Relaxed structures from a DFT study of a Si vacancy near the interface of Si4O5N2 on Si(001)

They can include metastable forms and reference structures, such as a clean host or a free molecule. Learned potentials proposed many of the starting structures, and made any amorphous part.

A periodic cell (H6N22O54Si153), relaxed in r2SCAN:
235
Lattice="11.5491 0 0 0 11.5491 0 -0.5436 -0.5228 28.8671" pbc="T T T"
O 3.17 11.368 0.103
O 10.879 7.231 0.184
O 0.416 11.291 0.155
Si 10.334 11.306 0.378
Si 4.79 11.395 0.445
Si 2.213 3.585 0.64
Si 9.249 3.734 0.555
Si 5.236 3.34 0.799
O 5.553 6.241 0.867
Si 4.886 7.714 0.866
Si 9.418 7.42 1.026
Si 1.81 11.358 1.022
Si 2.51 7.616 1.108
Si 9.42 1.535 1.68
O 5.924 8.466 1.905
Si 9.514 9.596 1.931
Si 5.412 1.462 2.029
Si 1.864 5.543 2.03
Si 5.572 5.183 2.143
Si 1.759 1.827 2.181
Si 9.379 5.422 2.222
Si 5.629 10.071 2.179
Si 1.878 9.476 2.372
Si 7.419 0.222 2.604
Si 11.223 1.797 3.345
Si 11.428 5.533 3.398
Si 3.699 5.549 3.532
Si 11.324 9.462 3.453
Si 3.652 1.742 3.579
Si 7.486 5.144 3.557
Si 3.789 9.674 3.713
Si 11.349 3.658 4.821
Si 11.385 7.498 4.755
Si 3.744 7.566 4.815
Si 11.327 11.436 4.757
Si 7.495 0.748 4.891
Si 3.715 3.671 4.934
Si 7.542 7.099 4.899
Si 3.62 -0.035 5.06
Si 7.516 3.242 5.062
Si 9.401 -0.026 6.118
Si 9.468 7.519 6.143
Si 1.762 7.56 6.135
Si 1.63 -0.093 6.237
Si 5.642 0.007 6.218
Si 1.729 3.666 6.21
Si 5.636 7.554 6.187
Si 5.6 3.672 6.341
Si 9.478 3.68 6.279
Si 9.392 9.529 7.44
Si 1.747 5.639 7.534
Si 1.704 9.49 7.504
Si 5.653 9.541 7.488
Si 1.711 1.786 7.62
Si 9.506 1.768 7.644
Si 5.622 5.649 7.607
Si 9.455 5.634 7.587
Si 5.568 1.785 7.713
Si 3.661 9.517 8.822
Si 3.66 5.647 8.936
Si -0.156 5.652 8.946
Si 7.533 9.514 8.896
Si 11.331 9.512 8.851
Si -0.156 1.773 9.017
Si 3.625 1.758 8.987
Si 7.543 1.772 8.969
Si 7.539 5.654 8.96
Si 3.65 7.629 10.238
Si -0.167 -0.178 10.328
Si 3.646 -0.184 10.297
Si 7.524 -0.151 10.331
Si -0.164 3.713 10.315
Si 3.659 3.697 10.291
Si 7.523 3.7 10.29
Si -0.182 7.626 10.256
Si 7.525 7.609 10.277
Si 5.59 3.7 11.636
Si 9.439 3.665 11.627
Si 1.738 7.597 11.647
Si 9.458 7.628 11.623
Si 5.572 7.676 11.602
Si 1.76 -0.188 11.708
Si 5.558 -0.156 11.666
Si 9.456 -0.15 11.689
Si 1.762 3.679 11.673
Si 9.473 5.638 12.843
Si 5.526 5.714 12.848
Si 5.556 1.766 13.018
Si 1.742 5.622 12.967
Si 1.741 1.755 13.067
Si 9.441 1.771 13.056
Si 1.798 9.465 13.107
Si 5.607 9.53 13.116
Si 9.444 9.504 13.084
Si 7.506 5.79 14.043
Si -0.225 5.46 14.253
Si 3.683 5.693 14.312
Si -0.19 1.714 14.447
Si 7.475 1.731 14.381
Si 3.669 1.817 14.443
Si -0.162 9.427 14.413
Si 3.711 9.464 14.542
Si 7.548 9.631 14.519
Si 7.319 3.867 15.282
Si -0.138 7.375 15.541
Si 7.517 7.557 15.596
Si 3.6 3.819 15.743
Si -0.194 -0.23 15.819
Si 3.728 -0.095 15.826
Si -0.273 3.623 15.832
Si 3.725 7.482 15.887
Si 7.612 -0.01 16.06
Si 9.055 3.863 16.747
Si 5.614 4.448 16.8
Si 9.474 7.09 16.78
Si 1.673 6.885 16.937
Si 1.739 0.173 17.035
Si 5.77 6.801 16.953
H 1.723 1.671 17.052
Si 1.691 4.378 17.065
Si 5.572 -0.044 17.32
N 9.275 5.432 17.408
Si 9.668 -0.042 17.484
O 8.294 2.762 17.78
O 1.353 7.847 18.238
O 5.355 10.106 18.216
O 6.031 3.95 18.346
N 5.643 1.34 18.437
N 9.76 7.633 18.421
O 10.229 1.113 18.539
O 1.967 3.704 18.545
O 6.27 6.973 18.51
O 9.457 10.231 18.467
Si 6.894 2.597 18.612
Si 9.69 6.002 18.946
Si 1.835 -0.062 19.371
Si 9.372 8.932 19.43
O 11.124 5.438 19.451
N 3.552 -0.11 19.619
O 3.402 8.66 19.566
Si 4.417 9.932 19.559
Si 1.794 8.369 19.698
Si 4.531 1.315 19.799
Si 7.124 7.052 19.89
Si 10.857 1.316 20.041
N 1.034 1.48 19.953
Si 1.909 3.032 20.024
N 7.785 8.656 20.02
O 7.396 2.312 20.115
N 8.469 5.909 20.116
N 1.175 9.985 20.068
N 3.47 2.521 20.564
O 1.342 7.092 20.684
O 7.54 -0.31 20.813
Si 0.43 5.69 20.815
O 10.357 9.021 20.77
O 5.398 9.695 20.822
O 10.595 -0.01 20.922
O 10.135 2.499 20.889
H 6.128 6.819 20.934
O 1.31 4.284 20.968
Si 7.002 9.735 21.079
Si 7.036 1.179 21.244
Si -0.116 10.186 21.194
N 5.354 1.163 21.356
Si 8.996 5.63 21.724
N 10.729 5.847 22.02
H 2.89 0.515 22.082
Si 3.855 1.617 22.071
O 8.602 4.143 22.22
Si 9.246 2.665 22.261
O 7.995 1.64 22.461
O 8.083 6.685 22.543
O 7.308 9.26 22.61
O 0.521 10.352 22.686
Si 7.216 7.8 23.314
O 5.625 7.42 23.352
O 10.187 2.447 23.549
O 3.88 2.079 23.635
Si 10.945 6.116 23.712
H 1.151 4.581 23.764
O 10.832 7.696 24.082
Si 0.995 10.871 24.177
H 7.065 4.361 24.305
N 0.828 5.381 24.294
O 3.204 8.073 24.326
O 2.504 -0.083 24.37
O 9.621 5.507 24.445
O 0.052 0.547 24.634
Si 4.685 7.492 24.668
Si 3.564 1.042 24.894
Si 10.47 1.653 24.926
N 7.824 7.719 24.913
N 7.091 4.931 25.14
N 0.871 9.469 25.147
O 4.935 0.291 25.312
O 4.572 6.001 25.336
Si 8.367 6.058 25.315
Si 10.9 8.722 25.343
O 9.774 9.879 25.334
O 9.174 0.891 25.528
Si 2.175 8.456 25.542
N 5.362 8.578 25.815
Si 1.303 5.496 25.948
O 10.955 2.755 25.992
Si 7.043 8.8 26.021
N 7.249 10.521 25.961
Si 5.712 5.131 26.128
Si 8.883 10.973 26.149
O 3.039 1.914 26.155
O 1.739 7.03 26.171
O 2.453 4.436 26.358
Si 5.917 -0.083 26.564
O 10.836 7.904 26.737
O 2.946 9.251 26.701
N 5.081 3.662 26.756
N 8.846 6.118 26.944
Si 3.392 3.28 26.998
N -0.032 5.223 27.015
O 6.474 1.29 27.234
Si 4.465 9.064 27.178
Si -0.408 3.577 27.364
O 6.268 6.023 27.375
Si 10.43 6.487 27.44
O 7.445 8.361 27.539
O 9.235 10.924 27.727
N 5.042 10.578 27.775
Si 6.084 2.744 27.869
Si 7.599 6.769 27.943
O 0.785 2.844 28.156
O 4.498 7.918 28.306
O 7.456 3.433 28.382
O 9.93 3.46 28.4
H 1.522 7.256 28.572
N 3.218 3.063 28.73

A periodic cell (H6N22O54Si153, charge -1, net moment 1 μB), relaxed in r2SCAN:
235
Lattice="11.5491 0 0 0 11.5491 0 -0.5436 -0.5228 28.8671" pbc="T T T"
O 0.486 11.318 0.099
O 3.224 11.387 0.134
O 10.855 7.308 0.208
Si 10.405 11.352 0.35
Si 4.841 11.395 0.506
Si 9.248 3.752 0.57
Si 2.192 3.577 0.661
Si 5.2 3.272 0.828
O 5.478 6.195 0.823
Si 4.854 7.688 0.851
Si 1.846 11.369 1.02
Si 9.391 7.498 1.059
Si 2.486 7.615 1.117
Si 9.457 1.554 1.687
O 5.913 8.399 1.889
Si 9.484 9.736 1.911
Si 1.85 5.54 2.042
Si 5.539 1.436 2.092
Si 5.54 5.157 2.118
Si 1.78 1.822 2.204
Si 9.37 5.462 2.216
Si 5.657 10.014 2.209
Si 1.866 9.483 2.373
Si 7.601 -0.031 2.578
Si 11.244 1.804 3.342
Si 11.413 5.546 3.402
Si 11.313 9.491 3.439
Si 7.466 5.146 3.532
Si 3.692 5.542 3.535
Si 3.698 1.73 3.552
Si 3.789 9.657 3.699
Si 11.354 7.517 4.747
Si 7.526 0.705 4.827
Si 11.349 3.661 4.818
Si 3.733 7.559 4.818
Si 11.336 11.447 4.765
Si 3.72 3.651 4.921
Si 7.499 7.112 4.872
Si 3.633 -0.044 5.042
Si 7.524 3.217 5.005
Si 9.406 -0.031 6.122
Si 9.44 7.499 6.134
Si 1.743 7.556 6.124
Si 1.648 -0.099 6.229
Si 5.668 -0.019 6.182
Si 1.733 3.662 6.2
Si 5.62 7.511 6.203
Si 5.614 3.652 6.315
Si 9.467 3.672 6.261
Si 9.392 9.513 7.431
Si 1.741 5.633 7.528
Si 1.705 9.484 7.498
Si 5.653 9.521 7.472
Si 1.716 1.78 7.612
Si 9.506 1.766 7.638
Si 5.608 5.619 7.608
Si 9.453 5.628 7.579
Si 5.582 1.761 7.684
Si 3.664 9.505 8.813
Si 11.33 9.5 8.843
Si -0.163 5.633 8.939
Si 3.655 5.623 8.935
Si 7.531 9.502 8.887
Si 3.638 1.746 8.97
Si -0.152 1.765 9.009
Si 7.544 1.761 8.962
Si 7.535 5.637 8.952
Si -0.18 7.611 10.248
Si 3.653 7.614 10.229
Si 7.523 -0.163 10.323
Si -0.159 3.7 10.315
Si 3.657 3.678 10.289
Si 7.523 3.689 10.286
Si 7.525 7.596 10.268
Si -0.168 11.361 10.319
Si 3.647 11.355 10.288
Si 5.59 3.691 11.632
Si 9.44 3.653 11.623
Si 1.741 7.585 11.639
Si 9.46 7.617 11.616
Si 5.573 7.666 11.597
Si 1.761 -0.197 11.701
Si 5.559 -0.164 11.661
Si 9.457 -0.16 11.684
Si 1.764 3.66 11.674
Si 9.476 5.627 12.839
Si 5.53 5.705 12.846
Si 5.556 1.758 13.015
Si 1.747 5.609 12.962
Si 1.74 1.741 13.069
Si 9.442 1.76 13.054
Si 1.8 9.455 13.1
Si 5.608 9.522 13.111
Si 9.446 9.493 13.078
Si 7.51 5.781 14.041
Si -0.221 5.452 14.251
Si 3.686 5.685 14.311
Si -0.191 1.704 14.448
Si 7.476 1.725 14.38
Si 3.67 1.808 14.443
Si -0.16 9.417 14.409
Si 3.712 9.457 14.538
Si 7.55 9.622 14.515
Si 7.324 3.861 15.284
Si -0.134 7.367 15.542
Si 7.522 7.549 15.596
Si 3.603 3.812 15.744
Si -0.193 -0.24 15.819
Si 3.731 -0.103 15.827
Si -0.27 3.617 15.832
Si 3.729 7.475 15.887
Si 7.614 -0.016 16.059
Si 9.06 3.86 16.751
Si 5.617 4.444 16.8
Si 9.478 7.085 16.785
Si 1.677 6.881 16.939
Si 1.741 0.167 17.035
Si 5.774 6.796 16.954
H 1.724 1.666 17.053
Si 1.695 4.372 17.066
Si 5.574 -0.048 17.32
N 9.279 5.428 17.419
Si 9.671 -0.047 17.483
O 8.298 2.759 17.784
O 1.359 7.841 18.244
O 5.356 10.104 18.222
O 6.033 3.947 18.349
N 5.646 1.337 18.44
N 9.763 7.632 18.426
O 10.234 1.111 18.537
O 6.277 6.97 18.513
O 9.459 10.232 18.474
Si 6.896 2.594 18.613
O 1.97 3.705 18.551
Si 9.691 6.003 18.955
Si 1.837 -0.062 19.372
Si 9.374 8.933 19.435
O 11.124 5.44 19.466
N 3.554 -0.11 19.625
O 3.404 8.661 19.576
Si 4.419 9.932 19.564
Si 1.794 8.368 19.704
Si 4.534 1.315 19.802
Si 7.126 7.054 19.895
Si 10.859 1.318 20.04
N 1.037 1.481 19.956
Si 1.912 3.033 20.03
N 7.786 8.659 20.025
O 7.398 2.312 20.116
N 8.473 5.915 20.127
N 1.175 9.985 20.071
N 3.474 2.521 20.568
O 1.342 7.094 20.693
O 7.544 -0.308 20.817
Si 0.43 5.691 20.831
O 10.358 9.025 20.776
O 5.4 9.698 20.826
O 10.596 -0.006 20.922
O 10.137 2.505 20.882
H 6.126 6.824 20.937
O 1.312 4.284 20.975
Si 7.005 9.736 21.085
Si 7.042 1.181 21.248
Si -0.114 10.192 21.2
N 5.36 1.164 21.358
Si 8.997 5.64 21.738
N 10.731 5.852 22.038
H 2.897 0.517 22.087
Si 3.863 1.619 22.078
O 8.602 4.148 22.22
Si 9.253 2.675 22.259
O 8.006 1.644 22.46
O 8.078 6.695 22.549
O 7.309 9.265 22.615
O 0.528 10.367 22.688
Si 7.215 7.809 23.33
O 5.624 7.431 23.367
O 10.205 2.47 23.539
O 3.896 2.082 23.638
Si 10.942 6.129 23.734
H 1.112 4.564 23.823
O 10.837 7.712 24.088
Si 1.002 10.89 24.183
H 7.068 4.367 24.342
N 0.823 5.397 24.321
O 3.207 8.089 24.339
O 2.512 -0.068 24.372
O 9.61 5.527 24.458
O 0.063 0.573 24.628
Si 4.688 7.509 24.69
Si 3.569 1.056 24.909
Si 10.485 1.683 24.925
N 7.825 7.737 24.925
N 0.873 9.489 25.15
N 7.087 4.948 25.168
O 4.932 0.304 25.342
Si 8.362 6.077 25.342
Si 10.9 8.745 25.346
O 9.777 9.905 25.311
O 4.572 6.019 25.356
O 9.181 0.92 25.502
Si 2.18 8.483 25.556
N 5.364 8.602 25.826
O 10.976 2.791 25.98
Si 1.297 5.524 25.981
Si 7.045 8.827 26.032
N 7.259 10.547 25.966
O 3.027 1.945 26.145
Si 8.895 11.004 26.139
Si 5.707 5.146 26.16
O 1.738 7.059 26.184
O 2.441 4.459 26.391
Si 5.927 -0.065 26.593
O 10.829 7.933 26.741
O 2.954 9.292 26.702
N 5.07 3.681 26.786
Si 3.381 3.294 27.023
N -0.043 5.258 27.042
N 8.842 6.15 26.967
O 6.486 1.316 27.239
Si 4.468 9.088 27.199
Si -0.426 3.606 27.37
O 6.268 6.053 27.39
Si 10.421 6.527 27.471
O 7.444 8.391 27.547
O 9.284 10.972 27.701
N 5.071 10.584 27.805
Si 6.06 2.75 27.91
Si 7.593 6.802 27.968
O 0.74 2.86 28.186
O 9.869 3.49 28.342
O 4.471 7.915 28.297
O 7.412 3.457 28.446
H 1.492 7.247 28.581
N 3.191 3.034 28.739

A periodic cell (H6N22O54Si153, charge -3, net moment 1 μB), relaxed in r2SCAN:
235
Lattice="11.5491 0 0 0 11.5491 0 -0.5436 -0.5228 28.8671" pbc="T T T"
O 0.49 11.322 0.094
O 3.224 11.359 0.139
O 10.85 7.326 0.208
Si 10.409 11.369 0.363
Si 4.841 11.368 0.531
Si 9.254 3.755 0.589
Si 2.194 3.574 0.673
O 5.411 6.165 0.782
Si 4.804 7.666 0.811
Si 5.205 3.271 0.853
Si 1.845 11.36 1.03
Si 9.388 7.499 1.081
Si 2.449 7.61 1.121
Si 9.462 1.569 1.702
O 5.89 8.373 1.809
Si 9.477 9.745 1.911
Si 5.553 1.417 2.09
Si 5.551 5.173 2.12
Si 1.84 5.533 2.056
Si 1.791 1.814 2.21
Si 9.352 5.464 2.232
Si 5.657 9.966 2.225
Si 1.847 9.476 2.387
Si 7.611 11.47 2.583
Si 11.254 1.806 3.345
Si 11.4 5.551 3.41
Si 3.695 5.541 3.536
Si 11.296 9.479 3.457
Si 3.712 1.719 3.554
Si 7.452 5.269 3.572
Si 3.784 9.623 3.7
Si 7.502 7.434 4.634
Si 7.53 0.699 4.822
Si 11.343 3.662 4.822
Si 11.323 7.51 4.778
Si 11.333 11.444 4.77
Si 7.521 3.241 4.946
Si 3.728 3.645 4.92
Si 3.753 7.541 4.85
Si 3.643 -0.065 5.034
Si 9.399 -0.047 6.125
Si 1.74 7.544 6.122
Si 9.359 7.479 6.104
Si 1.655 -0.113 6.224
Si 5.679 -0.043 6.177
Si 1.736 3.657 6.195
Si 9.447 3.675 6.247
Si 5.703 7.493 6.163
Si 5.632 3.65 6.302
Si 9.394 9.484 7.419
Si 1.739 5.624 7.529
Si 1.705 9.47 7.499
Si 5.651 9.489 7.458
Si 1.718 1.771 7.604
Si 9.499 1.765 7.623
Si 5.613 5.626 7.587
Si 9.448 5.634 7.566
Si 5.583 1.753 7.665
Si 3.67 9.494 8.81
Si 11.325 9.489 8.84
Si 3.666 5.613 8.923
Si 7.533 5.623 8.945
Si 11.376 5.622 8.933
Si 7.531 9.494 8.875
Si 3.643 1.738 8.961
Si -0.157 1.76 8.996
Si 7.541 1.752 8.956
Si -0.179 7.599 10.244
Si 3.653 7.6 10.225
Si 7.522 -0.175 10.317
Si -0.157 3.692 10.311
Si 3.656 3.67 10.283
Si 7.52 3.679 10.282
Si 7.525 7.587 10.259
Si 3.647 11.347 10.283
Si -0.172 11.356 10.313
Si 9.439 3.644 11.618
Si 5.588 3.683 11.626
Si 1.744 7.572 11.629
Si 9.459 7.61 11.608
Si 5.575 7.657 11.587
Si 1.759 -0.2 11.695
Si 5.558 -0.173 11.656
Si 9.454 -0.166 11.681
Si 1.764 3.65 11.669
Si 9.478 5.621 12.834
Si 5.533 5.696 12.84
Si 5.551 1.751 13.01
Si 1.747 5.602 12.957
Si 1.739 1.735 13.07
Si 9.439 1.754 13.055
Si 1.8 9.445 13.087
Si 5.605 9.512 13.106
Si 9.442 9.486 13.078
Si 7.509 5.773 14.04
Si -0.217 5.45 14.25
Si 3.688 5.68 14.307
Si 7.471 1.723 14.382
Si 3.672 1.807 14.443
Si -0.159 9.41 14.406
Si -0.194 1.705 14.452
Si 3.706 9.45 14.534
Si 7.546 9.612 14.519
Si 7.318 3.86 15.29
Si -0.138 7.362 15.543
Si 7.511 7.538 15.594
Si 3.607 3.808 15.746
Si -0.202 -0.245 15.816
Si 3.73 -0.108 15.822
Si -0.267 3.622 15.833
Si 3.719 7.469 15.885
Si 7.616 -0.027 16.053
Si 9.062 3.859 16.745
Si 5.616 4.442 16.8
Si 9.471 7.091 16.774
Si 5.766 6.786 16.945
Si 1.671 6.872 16.93
Si 1.736 0.167 17.027
H 1.713 1.664 17.07
Si 1.693 4.381 17.052
Si 5.577 -0.053 17.312
N 9.274 5.429 17.419
Si 9.667 -0.044 17.474
O 8.301 2.766 17.798
O 1.358 7.843 18.242
O 5.358 10.106 18.233
N 5.649 1.331 18.445
O 6.027 3.944 18.359
N 9.758 7.634 18.427
O 10.23 1.112 18.543
O 1.965 3.711 18.549
O 6.273 6.974 18.512
O 9.461 10.243 18.488
Si 6.896 2.596 18.611
Si 9.688 6.005 18.947
Si 1.834 -0.061 19.36
Si 9.373 8.936 19.431
O 11.115 5.44 19.474
N 3.55 -0.109 19.634
O 3.401 8.663 19.59
Si 4.417 9.934 19.567
Si 1.789 8.368 19.697
Si 4.534 1.314 19.798
Si 7.125 7.056 19.886
Si 10.858 1.32 20.037
N 1.036 1.483 19.959
Si 1.911 3.037 20.021
N 7.786 8.661 20.028
O 7.395 2.312 20.12
N 8.472 5.918 20.128
N 1.172 9.987 20.07
N 3.473 2.523 20.569
O 1.339 7.096 20.695
O 7.542 -0.309 20.829
Si 0.429 5.693 20.83
O 10.355 9.029 20.781
O 5.397 9.7 20.834
O 10.594 0 20.927
O 10.137 2.506 20.888
H 6.132 6.827 20.937
O 1.313 4.287 20.977
Si 7.002 9.735 21.087
Si 7.038 1.183 21.248
Si -0.116 10.196 21.196
N 5.357 1.165 21.361
Si 8.997 5.643 21.735
N 10.731 5.85 22.043
H 2.892 0.519 22.088
Si 3.86 1.619 22.076
O 8.601 4.151 22.223
Si 9.251 2.677 22.26
O 8.002 1.648 22.463
O 8.082 6.695 22.554
O 7.303 9.263 22.619
O 0.526 10.379 22.685
Si 7.213 7.805 23.333
O 5.624 7.421 23.366
O 10.2 2.473 23.543
O 3.896 2.08 23.638
Si 10.939 6.13 23.738
H 1.123 4.581 23.824
O 10.827 7.716 24.081
Si 0.996 10.896 24.181
N 0.824 5.405 24.328
O 3.204 8.076 24.329
O 2.505 -0.059 24.372
H 7.073 4.365 24.35
O 9.609 5.529 24.466
O 0.058 0.579 24.633
Si 4.687 7.503 24.691
Si 3.567 1.061 24.915
Si 10.478 1.688 24.933
N 7.821 7.739 24.928
N 0.866 9.488 25.136
N 7.088 4.95 25.173
Si 10.892 8.748 25.342
O 9.772 9.909 25.309
O 4.925 0.302 25.351
O 4.576 6.013 25.357
Si 8.361 6.08 25.352
O 9.172 0.92 25.497
Si 2.178 8.487 25.544
N 5.359 8.605 25.817
O 10.965 2.796 25.988
Si 1.3 5.53 25.992
Si 7.038 8.827 26.037
N 7.255 10.548 25.97
O 3.022 1.956 26.142
Si 8.89 11.006 26.148
Si 5.708 5.142 26.171
O 1.743 7.068 26.185
O 2.446 4.466 26.398
Si 5.918 -0.07 26.608
O 10.828 7.933 26.731
O 2.952 9.328 26.662
N 5.072 3.678 26.793
Si 3.383 3.297 27.041
N -0.043 5.265 27.043
N 8.841 6.159 26.973
O 6.475 1.313 27.245
Si 4.453 9.089 27.189
Si -0.425 3.612 27.382
O 6.271 6.056 27.392
Si 10.419 6.534 27.479
O 7.435 8.39 27.549
O 9.292 10.982 27.7
N 5.069 10.569 27.811
Si 6.06 2.747 27.933
Si 7.593 6.804 27.986
O 0.749 2.866 28.182
O 4.407 7.883 28.244
O 9.871 3.513 28.35
O 7.425 3.445 28.44
H 1.44 7.244 28.589
N 3.194 3.028 28.747

A periodic cell (H6N22O54Si153, charge +1, net moment 1 μB), relaxed in r2SCAN:
235
Lattice="11.5491 0 0 0 11.5491 0 -0.5436 -0.5228 28.8671" pbc="T T T"
O 0.425 11.382 0.042
O 10.792 7.383 0.223
Si 4.683 11.411 0.306
Si 10.356 11.484 0.293
Si 9.258 3.846 0.573
Si 2.219 3.58 0.652
Si 5.267 3.238 0.82
Si 4.814 7.612 0.77
O 5.554 6.185 0.91
Si 1.791 11.468 0.933
Si 9.306 7.539 1.035
Si 2.441 7.58 1.058
Si 9.617 1.721 1.696
O 5.702 8.542 1.836
Si 9.396 9.865 1.815
Si 5.594 1.211 1.992
Si 1.818 5.53 2.032
Si 4.857 9.919 2.065
Si 1.833 1.843 2.217
Si 5.547 5.122 2.194
Si 9.32 5.528 2.236
Si 1.777 9.507 2.244
Si 7.866 0.322 2.587
Si 11.335 1.872 3.404
Si 11.384 5.581 3.396
Si 11.225 9.57 3.412
Si 3.781 1.659 3.549
Si 3.65 5.496 3.533
Si 7.462 5.154 3.594
Si 3.482 9.581 3.865
Si 11.32 7.564 4.722
Si 11.344 -0.058 4.783
Si 7.565 0.741 4.896
Si 3.743 3.612 4.923
Si 11.357 3.725 4.854
Si 7.468 7.143 4.889
Si 3.678 7.468 4.877
Si 3.614 -0.045 5.098
Si 7.531 3.246 5.068
Si 9.421 7.526 6.138
Si 5.677 -0.04 6.194
Si 9.433 -0.008 6.17
Si 1.747 3.664 6.215
Si 5.597 7.522 6.226
Si 1.686 7.555 6.154
Si 1.629 -0.075 6.28
Si 5.61 3.663 6.348
Si 9.482 3.69 6.303
Si 1.7 9.489 7.523
Si 5.647 9.519 7.504
Si 9.393 9.524 7.456
Si 1.73 5.632 7.553
Si 5.594 5.631 7.635
Si 9.449 5.654 7.598
Si 1.703 1.803 7.651
Si 5.576 1.756 7.692
Si 9.516 1.788 7.681
Si 3.659 9.516 8.839
Si 7.531 9.508 8.909
Si 11.327 9.508 8.87
Si 3.637 1.751 8.989
Si 7.537 1.766 8.979
Si 3.645 5.641 8.959
Si 11.377 5.636 8.963
Si 7.529 5.651 8.969
Si -0.154 1.779 9.055
Si -0.167 -0.183 10.348
Si 3.643 -0.184 10.31
Si 7.521 -0.155 10.343
Si -0.166 3.714 10.349
Si 3.655 3.688 10.304
Si 7.517 3.699 10.298
Si -0.177 7.617 10.268
Si 3.652 7.626 10.255
Si 7.526 7.604 10.29
Si 5.588 3.703 11.647
Si 9.43 3.66 11.645
Si 9.462 7.622 11.634
Si 5.575 7.678 11.617
Si 1.762 -0.189 11.725
Si 5.557 -0.156 11.679
Si 9.454 -0.154 11.704
Si 1.766 3.67 11.694
Si 1.743 7.593 11.662
Si 9.475 5.634 12.858
Si 5.529 5.715 12.862
Si 5.556 1.768 13.03
Si 1.752 5.618 12.981
Si 1.743 1.75 13.087
Si 9.441 1.767 13.072
Si 1.805 9.463 13.12
Si 5.61 9.531 13.13
Si 9.447 9.498 13.094
Si 7.509 5.791 14.057
Si -0.218 5.455 14.264
Si 3.689 5.694 14.329
Si 7.476 1.732 14.394
Si -0.157 9.424 14.421
Si -0.188 1.709 14.462
Si 3.673 1.817 14.459
Si 7.552 9.631 14.53
Si 3.716 9.464 14.557
Si 7.326 3.868 15.296
Si -0.129 7.373 15.549
Si 7.521 7.558 15.609
Si -0.184 -0.237 15.829
Si 3.738 -0.095 15.841
Si -0.264 3.622 15.845
Si 3.609 3.819 15.758
Si 3.731 7.483 15.904
Si 7.62 -0.009 16.069
Si 9.068 3.865 16.758
Si 5.623 4.447 16.816
Si 9.482 7.093 16.788
Si 1.747 0.171 17.048
Si 5.776 6.8 16.966
Si 1.677 6.888 16.954
H 1.727 1.669 17.06
Si 1.7 4.38 17.078
Si 5.584 -0.044 17.332
N 9.294 5.435 17.417
Si 9.679 -0.041 17.489
O 8.308 2.764 17.789
O 5.367 10.106 18.226
O 1.357 7.848 18.256
N 5.661 1.34 18.45
O 6.044 3.95 18.361
N 9.774 7.64 18.426
O 10.25 1.12 18.533
O 6.282 6.971 18.522
O 9.459 10.24 18.479
Si 6.91 2.598 18.624
O 1.98 3.708 18.558
Si 9.712 6.009 18.952
Si 1.85 -0.058 19.386
Si 9.38 8.938 19.436
O 11.143 5.447 19.467
N 3.567 -0.106 19.633
O 3.411 8.665 19.575
Si 4.428 9.933 19.567
Si 1.803 8.373 19.714
Si 4.55 1.317 19.811
Si 7.141 7.05 19.896
Si 10.874 1.325 20.035
N 1.052 1.484 19.963
Si 1.927 3.036 20.036
N 7.795 8.655 20.03
O 7.418 2.31 20.125
N 8.492 5.913 20.123
N 1.187 9.991 20.09
N 3.489 2.524 20.576
O 1.357 7.099 20.705
O 7.555 -0.313 20.832
Si 0.453 5.693 20.83
O 10.363 9.03 20.78
O 5.406 9.696 20.832
O 10.599 0.003 20.917
O 10.157 2.515 20.88
H 6.15 6.811 20.946
O 1.332 4.288 20.983
Si 7.01 9.733 21.085
Si -0.116 10.2 21.199
Si 7.059 1.18 21.257
N 5.376 1.172 21.372
Si 9.021 5.627 21.724
N 10.753 5.842 22.044
H 2.915 0.519 22.099
Si 3.876 1.626 22.079
O 8.618 4.145 22.225
Si 9.274 2.674 22.253
O 8.033 1.639 22.467
O 8.109 6.673 22.554
O 7.305 9.249 22.619
O 0.497 10.381 22.704
O 5.634 7.379 23.335
Si 7.223 7.781 23.301
O 10.237 2.485 23.536
O 3.891 2.091 23.648
Si 10.959 6.104 23.736
H 1.202 4.6 23.799
O 10.841 7.685 24.116
Si 0.982 10.896 24.188
H 7.087 4.357 24.314
N 0.835 5.369 24.345
O 3.199 8.055 24.321
O 2.494 -0.066 24.375
O 9.638 5.494 24.477
Si 4.682 7.462 24.638
O 0.054 0.574 24.683
Si 3.55 1.056 24.894
Si 10.47 1.693 24.92
N 7.833 7.709 24.904
N 7.105 4.917 25.156
N 0.872 9.484 25.153
O 4.905 0.286 25.336
O 4.572 5.978 25.329
Si 8.378 6.054 25.324
O 9.774 9.898 25.334
O 9.138 0.925 25.436
Si 10.901 8.738 25.352
Si 2.174 8.466 25.533
N 5.368 8.561 25.769
N 7.243 10.523 25.927
O 10.908 2.782 26.03
Si 1.308 5.519 25.994
Si 7.047 8.801 25.981
Si 5.716 5.115 26.125
Si 8.868 11.02 26.088
O 3.025 1.932 26.156
O 1.745 7.054 26.195
Si 5.913 -0.106 26.549
O 2.454 4.464 26.455
O 2.955 9.254 26.699
N 5.086 3.65 26.779
O 10.829 7.949 26.765
Si 3.397 3.271 27.023
N 8.839 6.144 26.965
N -0.035 5.277 27.067
Si 4.475 8.998 27.138
O 6.46 1.255 27.251
Si -0.41 3.624 27.384
O 6.259 6.004 27.381
Si 10.41 6.545 27.481
O 7.41 8.38 27.515
O 9.205 -0.47 27.672
N 5.055 10.505 27.764
Si 6.096 2.721 27.868
Si 7.568 6.794 27.925
O 0.778 2.861 28.173
O 4.484 7.794 28.21
O 7.465 3.41 28.384
O 9.944 3.584 28.44
H 1.436 7.224 28.531
O 2.559 -0.406 28.823
N 3.242 2.995 28.767
